Relaxed point defects in ZnAgInTe3 (C222)

Each is one defect in a periodic cell, named by the atoms that it adds and removes. Nearby atoms may have rearranged, and its site needn't be the most stable one. Unless it was free, the lattice is the bulk crystal's, which may come from another functional.

Ag in place of one In atom (Ag9In7Te24Zn8, charge -1, atomic moments summing to 0.7 μB), relaxed in r2SCAN+rVV10:
48
Lattice="3.1477 9.4849 6.3431 3.1477 -9.4849 6.3431 12.5909 0 0" pbc="T T T"
Zn 0.068 0.007 0.038
Te 4.706 -1.458 1.532
Te 10.99 -1.428 1.558
Te 7.906 1.447 1.558
Te 1.577 1.46 1.577
Zn 3.119 0.025 3.109
In 6.295 -3.096 3.17
In 12.595 -3.073 3.171
Zn 9.477 0.023 3.228
In 6.296 3.099 3.169
Ag 12.596 3.064 3.173
Te 11.022 -4.751 4.786
Te 4.727 -4.735 4.828
Te 7.89 -1.46 4.803
Te 14.203 -1.429 4.781
Te 4.689 1.446 4.781
Te 11.017 1.457 4.76
Te 7.893 4.744 4.78
Te 14.131 4.716 4.763
Ag 9.44 -3.123 6.347
Zn 6.279 -0.002 6.34
Zn 12.528 0.006 6.299
Ag 9.455 3.066 6.31
Ag 15.716 3.137 6.304
Ag 6.302 6.363 6.336
Ag 12.649 6.385 6.328
Ag 6.286 -6.419 6.365
Ag 12.615 -6.347 6.371
Ag 15.677 -3.103 6.367
Te 14.198 -4.777 7.924
Te 7.845 -4.74 7.902
Te 4.698 -1.459 7.895
Te 10.973 -1.449 7.894
Te 14.186 1.436 7.867
Te 7.891 1.453 7.892
Te 4.719 4.731 7.895
Te 11.01 4.746 7.856
In 12.638 -3.115 9.435
Zn 9.447 0.004 9.511
Zn 15.74 0.003 9.512
In 6.292 3.099 9.543
In 12.6 3.101 9.482
In 6.254 -3.112 9.592
Te 14.193 -1.459 11.132
Te 7.922 -1.446 11.13
Te 11 1.454 11.13
Te 17.293 1.434 11.157
Zn 12.613 0.002 12.683

Zn in place of one Te atom (Ag8In8Te23Zn9, charge -2), relaxed in r2SCAN+rVV10:
48
Lattice="3.1477 9.4849 6.3431 3.1477 -9.4849 6.3431 12.5909 0 0" pbc="T T T"
Te 4.694 -1.5 1.511
Te 11.042 -1.368 1.541
Te 7.881 1.434 1.509
Te 1.538 1.469 1.552
In 6.229 3.135 3.046
In 12.577 -3.1 3.129
Zn 3.087 0.002 3.057
In 6.258 -3.13 3.193
Zn 9.45 0.042 3.184
In 13.069 3.411 3.57
Te 4.624 1.493 4.706
Te 11.032 1.464 4.696
Te 7.821 4.721 4.746
Te 10.98 -4.716 4.781
Te 14.199 -1.479 4.754
Te 7.857 -1.43 4.759
Te 4.716 -4.773 4.859
Zn 14.239 4.793 5.65
Zn 12.491 -0.045 6.239
Ag 9.418 3.032 6.216
Ag 6.232 6.434 6.23
Ag 12.599 -6.325 6.343
Zn 6.21 0.025 6.303
Zn 9.481 9.411 6.31
Ag 6.345 -6.46 6.363
Ag 9.317 -3.133 6.376
Ag 15.661 -3.131 6.406
Ag 15.749 2.937 6.524
Ag 12.502 6.441 6.618
Te 4.714 -1.457 7.844
Te 10.969 -1.493 7.858
Te 14.122 1.29 7.93
Te 7.869 1.453 7.851
Te 10.93 4.647 7.893
Te 4.736 4.731 7.854
Te 14.235 -4.857 7.987
Te 7.718 -4.687 7.954
In 12.598 -3.171 9.425
Zn 15.8 -0.087 9.492
Zn 9.429 -0.013 9.479
In 6.303 3.089 9.52
In 12.615 3.063 9.491
In 5.809 -3.341 9.858
Te 7.859 -1.453 10.977
Te 14.239 -1.577 11.12
Te 11.028 1.399 11.109
Te 17.267 1.442 11.126
Zn 6.424 0.007 12.597

Zn in place of one Te atom (Ag8In8Te23Zn9, charge -4), relaxed in r2SCAN+rVV10:
48
Lattice="3.1477 9.4849 6.3431 3.1477 -9.4849 6.3431 12.5909 0 0" pbc="T T T"
Zn 6.071 -0.006 0.144
Zn 12.542 0.127 0.144
Zn 1.992 0.803 1.096
Te 10.884 -1.519 1.492
Te 7.923 1.443 1.478
Te 4.739 -1.57 1.784
In 13.323 2.77 2.505
In 6.477 -3.282 3.098
In 12.607 -2.978 3.221
Zn 9.512 0.011 3.17
Zn 3.035 0.239 3.162
In 6.376 3.056 3.175
Te 11.206 1.544 4.498
Te 13.951 4.728 4.685
Te 4.641 -4.689 4.766
Te 10.996 -4.582 4.764
Te 7.895 -1.426 4.78
Te 14.22 -1.369 4.842
Te 7.887 4.774 4.815
Te 4.752 1.524 4.851
Te 7.115 -8.181 5.478
Ag 9.644 3.113 6.206
Ag 3.106 3.329 6.236
Ag 12.597 -6.23 6.255
Zn 12.545 0.108 6.261
Ag 12.342 6.32 6.333
Ag 15.592 -3.126 6.418
Ag 9.532 -2.93 6.419
Zn 6.313 0.012 6.38
Ag 6.322 6.491 6.354
Ag 5.762 -6.104 6.83
Te 14.312 1.438 7.688
Te 7.967 -4.782 7.83
Te 4.74 -1.521 7.876
Te 7.965 1.487 7.88
Te 4.722 4.805 7.905
Te 14.196 -4.836 8.024
Te 10.972 -1.231 8.028
Te 11.218 4.445 8.05
In 12.608 -3.076 9.444
Zn 15.688 -0.005 9.382
In 6.273 -3.272 9.514
In 6.259 3.076 9.496
Zn 9.262 -0.007 9.729
In 12.67 2.504 10.014
Te 7.688 -1.58 11.135
Te 14.056 -1.33 11.144
Te 17.206 1.423 11.063

Zn in place of one Te atom (Ag8In8Te23Zn9, charge -1, atomic moments summing to 0.6 μB), relaxed in r2SCAN+rVV10:
48
Lattice="3.1477 9.4849 6.3431 3.1477 -9.4849 6.3431 12.5909 0 0" pbc="T T T"
Te 4.696 -1.482 1.516
Te 11.05 -1.415 1.515
Te 7.864 1.445 1.514
Te 1.549 1.504 1.608
In 6.265 -3.156 3.143
Zn 9.376 -0.052 3.122
Zn 3.109 0.003 3.098
In 6.221 3.131 3.084
In 12.584 -3.097 3.169
In 12.815 3.17 3.613
Te 10.925 1.319 4.744
Te 4.619 1.494 4.748
Te 4.703 -4.79 4.792
Te 11 -4.722 4.824
Te 7.83 -1.478 4.757
Te 14.223 -1.49 4.786
Te 7.838 4.713 4.762
Zn 14.211 4.776 5.17
Ag 9.426 3.039 6.245
Zn 3.234 -9.413 6.308
Zn 12.506 -0.097 6.279
Zn 6.223 0.011 6.312
Ag 6.258 6.394 6.275
Zn 9.472 9.428 6.306
Ag 6.317 -6.396 6.384
Ag 12.623 -6.329 6.387
Ag 9.32 -3.137 6.385
Ag 15.721 -3.146 6.407
Ag 15.647 3.01 6.442
Ag 12.582 6.399 6.493
Te 4.673 4.734 7.826
Te 11.004 4.651 7.843
Te 4.731 -1.469 7.883
Te 10.971 -1.515 7.895
Te 14.102 1.327 7.913
Te 7.866 1.449 7.854
Te 14.282 -4.863 8.009
Te 7.705 -4.655 8.003
In 12.615 -3.187 9.448
Zn 15.782 -0.061 9.48
Zn 9.476 0.046 9.475
In 6.262 3.079 9.481
In 12.623 3.081 9.523
In 6.046 -3.109 9.889
Te 14.239 -1.555 11.113
Te 7.958 -1.338 11.095
Te 11.021 1.453 11.145
Te 17.251 1.453 11.126

Zn in place of one Ag atom (Ag7In8Te24Zn9, charge +1), relaxed in r2SCAN+rVV10:
48
Lattice="3.1477 9.4849 6.3431 3.1477 -9.4849 6.3431 12.5909 0 0" pbc="T T T"
Te 4.701 -1.442 1.525
Te 7.927 1.474 1.533
Te 10.999 -1.462 1.57
Te 1.601 1.396 1.564
In 12.59 -3.136 3.165
In 6.296 -3.046 3.183
Zn 3.195 -0.016 3.178
Zn 9.451 0.015 3.163
In 6.308 3.098 3.153
In 12.637 3.092 3.164
Te 11.016 -4.75 4.807
Te 14.24 -1.509 4.84
Te 7.91 -1.425 4.803
Te 11.024 1.449 4.779
Te 4.694 1.469 4.786
Te 7.915 4.73 4.764
Te 14.135 4.763 4.822
Te 4.657 -4.681 4.853
Zn 9.444 -9.441 6.34
Ag 12.641 -6.369 6.309
Ag 9.44 -3.102 6.338
Zn 15.736 -3.102 6.341
Zn 6.277 0.007 6.315
Ag 3.148 3.124 6.332
Ag 9.44 3.065 6.336
Ag 6.332 6.386 6.285
Zn 3.147 9.444 6.34
Ag 6.242 -6.374 6.367
Zn 12.607 0.004 6.366
Ag 12.55 6.386 6.396
Te 14.226 -4.68 7.83
Te 4.643 -1.505 7.836
Te 7.864 -4.75 7.871
Te 10.974 -1.427 7.876
Te 7.858 1.451 7.903
Te 14.187 1.476 7.888
Te 10.961 4.731 7.915
Te 4.747 4.76 7.857
In 6.292 -3.132 9.512
In 12.586 -3.047 9.499
Zn 9.435 0.014 9.515
Zn 15.686 -0.009 9.498
In 6.246 3.092 9.519
In 12.571 3.098 9.525
Te 7.884 -1.462 11.109
Te 17.282 1.398 11.118
Te 10.957 1.471 11.147
Te 14.185 -1.442 11.151

In in place of one Te atom (Ag8In9Te23Zn8, charge +1, atomic moments summing to 1.2 μB), relaxed in r2SCAN+rVV10:
48
Lattice="3.1477 9.4849 6.3431 3.1477 -9.4849 6.3431 12.5909 0 0" pbc="T T T"
Te 4.7 -1.453 1.514
Te 11.076 -1.406 1.514
Te 7.884 1.449 1.5
Te 1.579 1.487 1.549
Zn 3.113 0 3.101
Zn 9.417 0 3.109
In 6.293 3.135 3.095
In 6.269 -3.092 3.153
In 12.602 -3.084 3.191
In 12.67 3.139 3.313
Te 4.632 1.513 4.72
Te 4.743 -4.764 4.796
Te 11.003 -4.71 4.815
Te 14.234 -1.466 4.785
Te 7.864 -1.42 4.75
Te 10.966 1.388 4.752
Te 7.874 4.737 4.762
In 14.205 4.749 5.246
Ag 6.336 -6.412 6.337
Ag 12.599 -6.366 6.325
Ag 9.371 -3.074 6.33
Zn 12.555 -0.057 6.27
Zn 6.26 0.056 6.289
Ag 9.423 3.048 6.256
Ag 6.313 6.426 6.252
Ag 3.165 -3.127 6.359
Ag 15.849 2.957 6.593
Ag 12.467 6.489 6.584
Te 14.226 -4.799 7.9
Te 7.8 -4.699 7.894
Te 4.733 -1.451 7.853
Te 10.991 -1.479 7.863
Te 14.111 1.371 7.911
Te 7.884 1.456 7.855
Te 10.968 4.655 7.871
Te 4.76 4.813 7.864
In 12.607 -3.143 9.45
Zn 9.479 0.029 9.447
Zn 15.8 -0.028 9.468
In 6.315 3.103 9.493
In 12.605 3.098 9.542
In 6.209 -3.103 9.627
Te 14.259 -1.523 11.083
Te 7.94 -1.39 11.073
Te 11.019 1.414 11.124
Te 17.28 1.472 11.099
Zn 12.627 -0.054 12.647
Zn 6.362 0.056 12.591

In in place of one Te atom (Ag8In9Te23Zn8, charge -1), relaxed in r2SCAN+rVV10:
48
Lattice="3.1477 9.4849 6.3431 3.1477 -9.4849 6.3431 12.5909 0 0" pbc="T T T"
Te 4.681 -1.469 1.519
Te 11.062 -1.377 1.542
Te 7.879 1.423 1.513
Te 1.531 1.497 1.539
Zn 3.07 0.028 3.066
In 6.246 3.127 3.06
In 6.213 -3.118 3.202
In 12.596 -3.097 3.155
Zn 9.417 -0.004 3.171
In 12.845 3.313 3.44
Te 10.986 1.41 4.704
Te 4.621 1.497 4.713
Te 7.834 4.718 4.747
Te 10.983 -4.705 4.778
Te 14.214 -1.461 4.761
Te 7.834 -1.44 4.764
Te 4.709 -4.785 4.864
In 14.177 4.723 5.573
Zn 12.515 -0.047 6.239
Ag 9.407 3.019 6.212
Ag 6.281 6.462 6.198
Ag 12.561 -6.362 6.311
Zn 6.207 0.018 6.31
Zn 9.48 9.41 6.312
Ag 6.357 -6.443 6.354
Ag 9.346 -3.093 6.356
Ag 15.679 -3.123 6.387
Ag 3.331 2.884 6.687
Ag 12.373 6.516 6.741
Te 7.867 1.442 7.849
Te 14.186 -4.841 7.913
Te 7.767 -4.687 7.92
Te 4.725 -1.488 7.861
Te 10.985 -1.479 7.858
Te 14.127 1.296 7.939
Te 10.878 4.621 7.927
Te 4.823 4.796 7.897
In 12.589 -3.171 9.431
Zn 15.803 -0.103 9.494
Zn 9.456 0.004 9.47
In 6.322 3.064 9.533
In 12.615 3.068 9.509
In 5.986 -3.282 9.781
Te 7.886 -1.41 11
Te 14.237 -1.579 11.115
Te 11.033 1.401 11.119
Te 17.256 1.439 11.113
Zn 6.396 0.034 12.589

In in place of one Te atom (Ag8In9Te23Zn8, charge -3), relaxed in r2SCAN+rVV10:
48
Lattice="3.1477 9.4849 6.3431 3.1477 -9.4849 6.3431 12.5909 0 0" pbc="T T T"
Te 4.676 -1.671 1.51
Te 7.864 1.437 1.547
Te 10.972 -1.244 1.62
Te 1.598 1.344 1.559
In 12.553 -3.166 2.918
Zn 3.146 -0.163 3.063
In 6.297 3.115 3.159
Zn 9.427 0.104 3.266
In 6.222 -3.15 3.402
In 13.165 3.04 3.68
Te 14.168 -1.619 4.71
Te 4.757 1.293 4.672
Te 11.196 -4.835 4.757
Te 7.936 -1.447 4.832
Te 7.868 4.716 4.85
Te 11.041 1.446 4.853
Te 4.741 -4.755 5.045
In 14.084 5.211 5.39
Ag 15.163 2.61 5.665
Ag 9.547 -3.198 6.222
Zn 12.534 -0.156 6.304
Ag 6.073 6.293 6.29
Zn 6.356 0.006 6.44
Ag 9.449 3.054 6.375
Zn 9.36 9.447 6.366
Ag 6.358 -6.453 6.472
Ag 12.782 -6.367 6.542
Ag 15.646 -3.114 6.5
Ag 12.304 6.637 6.712
Te 3.959 4.684 7.125
Te 7.952 -4.72 7.877
Te 11.016 -1.583 7.914
Te 4.714 -1.414 7.911
Te 14.152 1.299 7.888
Te 7.854 1.513 7.957
Te 10.914 4.725 8.041
Te 14.418 -4.906 8.224
In 6.073 3.604 9.257
Zn 9.468 0.053 9.418
In 12.682 -3.192 9.544
In 12.658 3.075 9.499
In 6.187 -3.238 9.644
Zn 15.857 0.03 9.583
Te 7.952 -1.361 11.015
Te 11.004 1.469 11.106
Te 17.347 1.55 11.107
Te 14.152 -1.397 11.154
Zn 6.32 0.03 12.551

In in place of one Ag atom (Ag7In9Te24Zn8, charge +2), loosely relaxed in r2SCAN+rVV10:
48
Lattice="3.1477 9.4849 6.3431 3.1477 -9.4849 6.3431 12.5909 0 0" pbc="T T T"
Te 4.704 -1.44 1.511
Te 7.925 1.47 1.536
Te 10.986 -1.452 1.556
Te 1.599 1.396 1.553
In 12.54 -3.167 3.123
In 6.352 -3.008 3.129
Zn 3.233 0.014 3.142
In 6.31 3.095 3.148
Zn 9.454 0.019 3.158
In 12.677 3.051 3.21
Te 4.747 -4.763 4.767
Te 11.003 -4.745 4.812
Te 7.925 -1.426 4.798
Te 14.167 -1.441 4.775
Te 11.012 1.446 4.788
Te 4.687 1.477 4.784
Te 7.899 4.719 4.778
Te 14.133 4.77 4.835
Zn 9.445 -9.431 6.339
Ag 12.605 -6.393 6.273
Ag 9.439 -3.098 6.336
In 15.734 -3.131 6.342
Zn 6.312 0.04 6.266
Ag 3.149 3.133 6.332
Ag 9.44 3.072 6.336
Ag 6.336 6.391 6.281
Zn 3.146 9.436 6.34
Ag 6.28 -6.399 6.403
Zn 12.57 0.042 6.415
Ag 12.545 6.387 6.4
Te 4.75 4.769 7.844
Te 14.137 -4.764 7.918
Te 7.877 -4.745 7.866
Te 4.713 -1.439 7.906
Te 10.957 -1.429 7.878
Te 7.871 1.445 7.892
Te 14.195 1.485 7.889
Te 10.977 4.717 7.902
Zn 9.435 0.018 9.519
Zn 15.643 0.024 9.538
In 6.207 3.051 9.472
In 12.57 3.095 9.531
In 6.344 -3.164 9.556
In 12.53 -3.01 9.552
Te 7.899 -1.45 11.122
Te 17.281 1.396 11.129
Te 10.961 1.468 11.143
Te 14.181 -1.444 11.166

In in place of one Zn atom (Ag8In9Te24Zn7, charge -1), relaxed in r2SCAN+rVV10:
48
Lattice="3.1477 9.4849 6.3431 3.1477 -9.4849 6.3431 12.5909 0 0" pbc="T T T"
Te 5.044 -1.677 1.24
Te 1.335 1.61 1.354
Te 10.95 -1.462 1.549
Te 7.957 1.443 1.529
In 6.415 -3.132 3.122
In 12.456 -3.15 3.237
In 3.199 -0.092 3.171
Zn 9.447 -0.012 3.17
In 6.431 3.122 3.186
In 12.473 3.109 3.155
Te 10.898 -4.833 4.822
Te 4.766 -4.69 4.756
Te 7.932 -1.453 4.793
Te 10.932 1.451 4.812
Te 14.15 4.693 4.76
Te 7.89 4.85 4.789
Te 13.854 -1.624 5.042
Te 4.984 1.656 5.016
Ag 6.303 -6.371 6.312
Ag 3.191 -3.08 6.309
Ag 9.414 3.176 6.309
Ag 12.605 6.353 6.309
Ag 12.616 -6.319 6.357
Ag 9.395 -3.143 6.383
Zn 6.474 0.061 6.421
Ag 15.71 3.125 6.373
Ag 6.208 6.393 6.359
Zn 12.384 -0.04 6.454
Te 4.796 -1.447 7.811
Te 14.149 1.393 7.812
Te 7.862 -4.807 7.933
Te 14.149 -4.659 7.889
Te 11.107 4.662 7.877
Te 4.668 4.788 7.935
Te 10.821 -1.451 8.01
Te 8.004 1.508 8.002
Zn 15.807 0.01 9.35
In 6.287 -3.12 9.51
In 12.602 -3.003 9.508
In 12.578 2.97 9.514
In 6.304 3.145 9.509
Zn 9.382 0 9.672
Te 14.363 -1.433 11.005
Te 17.192 1.51 11.017
Te 7.782 -1.443 11.2
Te 11.018 1.388 11.217
Zn 12.796 -0.031 12.572
Zn 18.704 0.057 12.617

In in place of one Zn atom (Ag20In21Te60Zn19, charge +1), relaxed in r2SCAN+rVV10:
120
Lattice="-3.1477 -9.4849 -12.6862 -3.1477 9.4849 -12.6862 12.5909 0 -12.6862" pbc="T T T"
Te 4.689 1.447 -33.257
Zn 6.253 0.032 -31.659
Te 7.861 -4.753 -30.169
Te 4.68 -1.458 -30.152
Te 1.599 1.452 -30.171
Te 7.894 1.45 -30.153
In 6.298 -3.097 -28.53
Zn 3.139 0.014 -28.539
In 6.285 3.105 -28.536
Te 4.713 -4.743 -26.91
Te 1.612 -1.466 -26.925
Te 7.902 -1.448 -26.918
Te -1.599 1.45 -26.929
Te 4.693 1.452 -26.918
Te 7.867 4.749 -26.908
Ag 6.287 -6.379 -25.369
Ag 3.154 -3.109 -25.359
Ag 9.442 -3.097 -25.36
Zn 0.038 0.029 -25.421
Zn 6.304 0.004 -25.378
Ag 3.151 3.109 -25.373
Ag 9.438 3.1 -25.374
Ag 6.292 6.383 -25.372
Te -1.51 -1.546 -23.903
Te -4.778 1.546 -23.904
Te 1.594 -4.766 -23.838
Te 7.849 -4.723 -23.837
Te 4.696 -1.44 -23.832
Te 1.61 1.443 -23.83
Te 7.901 1.451 -23.827
Te 4.723 4.748 -23.829
Te 7.842 8.043 -23.822
In 3.163 -6.408 -22.19
In 9.388 -6.334 -22.158
In 0.056 -3.159 -22.158
In 6.281 -3.077 -22.193
In -3.149 -0.006 -22.2
Zn 3.16 -0.001 -22.205
Zn 9.435 0.004 -22.196
In 0.058 3.148 -22.244
In 6.28 3.075 -22.209
In 9.388 6.328 -22.239
In 3.158 6.409 -22.204
Te -1.588 -4.752 -20.567
Te 4.722 -4.74 -20.568
Te 1.607 -1.446 -20.58
Te 7.887 -1.441 -20.574
Te 4.684 1.445 -20.574
Te 7.844 4.723 -20.563
Te 1.588 4.763 -20.561
Te 4.757 8.04 -20.57
Te -4.788 -1.543 -20.494
Te -1.516 1.542 -20.5
Ag 0.003 -6.384 -19.03
Ag 6.294 -6.378 -19.022
Ag -3.117 -3.139 -18.985
Ag 3.155 -3.105 -19.024
Ag 9.436 -3.091 -19.029
Zn 0.035 -0.041 -18.982
Zn 6.286 0 -19.023
Ag -3.184 3.129 -18.989
Ag 3.153 3.104 -19.031
Ag 9.442 3.095 -19.035
Ag -0.005 6.386 -19.032
Ag 6.292 6.375 -19.026
Zn 3.147 9.483 -19.029
Te 1.573 -4.737 -17.494
Te 7.873 -4.734 -17.493
Te -1.599 -1.45 -17.47
Te 4.689 -1.446 -17.477
Te 10.995 -1.436 -17.491
Te 1.613 1.455 -17.477
Te 7.893 1.452 -17.489
Te 4.726 4.739 -17.487
Te -1.565 4.752 -17.48
Te 1.545 8.037 -17.484
In -3.138 -6.398 -15.863
In 3.154 -6.381 -15.865
In 6.295 -3.09 -15.856
Zn 9.435 0.004 -15.87
In -0.007 3.083 -15.853
In 6.293 3.083 -15.855
In -3.165 6.393 -15.864
In 3.143 6.387 -15.866
In 0.012 -3.098 -15.849
Zn -3.142 0.005 -15.849
Zn 3.144 -0.004 -15.848
Te -1.587 -4.731 -14.227
Te 4.718 -4.739 -14.223
Te 1.593 -1.443 -14.226
Te 7.901 -1.446 -14.239
Te 4.691 1.445 -14.23
Te -1.606 1.45 -14.226
Te 10.972 1.463 -14.244
Te 1.579 4.731 -14.231
Te -1.553 8.039 -14.242
Ag 0.04 -6.349 -12.723
Ag 3.156 -3.092 -12.689
Zn -0.008 0.001 -12.675
Zn 6.308 0.006 -12.691
Zn 12.548 -0.027 -12.734
Ag 3.147 3.092 -12.685
Ag -0.034 6.349 -12.725
Te 1.574 -4.723 -11.148
Te -1.607 -1.443 -11.132
Te 4.705 -1.439 -11.143
Te 1.606 1.448 -11.14
Te 7.909 1.446 -11.137
Te -1.563 4.733 -11.146
In 0.001 -3.072 -9.512
Zn 3.161 0.011 -9.519
Zn 9.439 0 -9.511
In -0.001 3.07 -9.515
Te -1.571 -4.726 -7.878
Te 1.611 -1.439 -7.897
Te -1.606 1.447 -7.891
Te 4.696 1.452 -7.884
Zn 0.011 0.007 -6.353
Te 1.61 1.451 -4.8
Zn 3.148 0 -3.177

One Ag vacancy (Ag19In20Te60Zn20, charge -1), relaxed in r2SCAN+rVV10:
119
Lattice="-3.1477 -9.4849 -12.6862 -3.1477 9.4849 -12.6862 12.5909 0 -12.6862" pbc="T T T"
Te 4.693 1.472 -33.277
Zn 6.28 0.011 -31.707
Te 7.87 -4.759 -30.164
Te 1.6 1.458 -30.167
Te 4.713 -1.459 -30.142
Te 7.903 1.423 -30.142
In 6.368 -3.06 -28.491
Zn 3.149 0.003 -28.542
In 6.291 3.081 -28.547
Te 4.755 -4.748 -26.9
Te 1.585 -1.443 -26.918
Te 4.713 1.425 -26.915
Te -1.641 1.489 -26.906
Te 7.862 4.742 -26.915
Te 8.033 -1.6 -26.779
Ag 3.165 -3.101 -25.38
Zn 6.357 -0.072 -25.437
Zn -0.02 0.022 -25.378
Ag 3.162 3.086 -25.38
Ag 6.293 6.38 -25.367
Ag 6.418 -6.278 -25.266
Te 8.099 -4.551 -23.968
Te 1.576 -4.744 -23.842
Te 4.717 -1.452 -23.83
Te -1.608 -1.44 -23.823
Te 7.905 1.427 -23.838
Te -4.692 1.477 -23.834
Te 1.601 1.451 -23.824
Te 4.726 4.735 -23.827
Te 7.849 8.037 -23.822
In 9.389 -6.34 -22.258
In 6.366 -3.146 -22.282
Zn 9.497 -0.072 -22.265
Zn 6.297 -9.477 -22.2
In 3.16 -6.387 -22.201
In -0.001 -3.095 -22.209
Zn -3.171 0.017 -22.206
Zn 3.161 -0.014 -22.212
In -0.027 3.098 -22.216
In 6.31 3.067 -22.21
In 3.148 6.385 -22.198
In 9.449 6.392 -22.195
Te -1.585 -4.733 -20.57
Te 4.743 -4.719 -20.599
Te 1.602 -1.452 -20.579
Te 7.89 -1.454 -20.601
Te -4.699 -1.443 -20.567
Te -1.607 1.443 -20.573
Te 4.692 1.444 -20.575
Te 1.564 4.736 -20.574
Te 7.869 4.735 -20.571
Te 4.755 8.032 -20.572
Ag 9.447 -3.102 -19.054
Ag 0.003 -6.37 -19.027
Ag 6.291 -6.369 -19.032
Ag -3.153 -3.102 -19.003
Ag 3.148 -3.116 -19.029
Zn -0.01 -0.014 -19.019
Zn 6.306 -0.015 -19.038
Ag -3.164 3.089 -19.022
Ag 3.147 3.092 -19.031
Ag 9.459 3.09 -19.035
Ag -0.016 6.377 -19.041
Ag 6.31 6.377 -19.015
Te 1.551 -4.719 -17.461
Te 7.878 -4.733 -17.488
Te -1.596 -1.452 -17.458
Te 4.693 -1.451 -17.48
Te 10.994 -1.442 -17.493
Te 1.603 1.445 -17.484
Te 7.902 1.444 -17.485
Te -1.576 4.734 -17.487
Te 4.728 4.736 -17.485
Te 1.539 8.034 -17.488
Zn -0.001 -9.476 -15.858
In 3.134 -6.387 -15.858
Zn 9.466 0.017 -15.852
In -3.155 6.392 -15.863
In 3.144 6.385 -15.86
In -3.096 -6.34 -15.8
In -0.072 -3.146 -15.776
In 6.294 -3.095 -15.848
Zn -3.204 -0.072 -15.792
Zn 3.134 -0.014 -15.846
In -0.017 3.066 -15.847
In 6.319 3.097 -15.843
Te 4.717 -4.745 -14.217
Te 1.577 -1.453 -14.23
Te 7.903 -1.44 -14.236
Te -1.611 1.426 -14.22
Te 4.693 1.45 -14.234
Te 10.988 1.477 -14.224
Te 1.567 4.735 -14.231
Te -1.554 8.036 -14.237
Te -1.802 -4.553 -14.091
Ag -0.123 -6.281 -12.792
Zn -3.148 -9.465 -12.686
Ag 3.13 -3.102 -12.677
Zn 6.316 0.023 -12.678
Ag -3.149 3.093 -12.687
Ag 3.132 3.087 -12.678
Ag 0.001 6.38 -12.689
Zn -0.062 -0.072 -12.62
Te -1.74 -1.599 -11.279
Te 1.538 -4.746 -11.158
Te 7.938 1.49 -11.152
Te 4.709 -1.441 -11.141
Te 1.581 1.426 -11.143
Te -1.569 4.742 -11.144
In -0.076 -3.058 -9.565
Zn 3.145 0.004 -9.515
In 0.002 3.081 -9.51
Te -1.576 -4.76 -7.894
Te 1.582 -1.459 -7.917
Te -1.609 1.423 -7.915
Te 4.695 1.458 -7.892
Zn 0.016 0.012 -6.35
Zn 6.296 0 -6.343
Te 1.602 1.473 -4.782
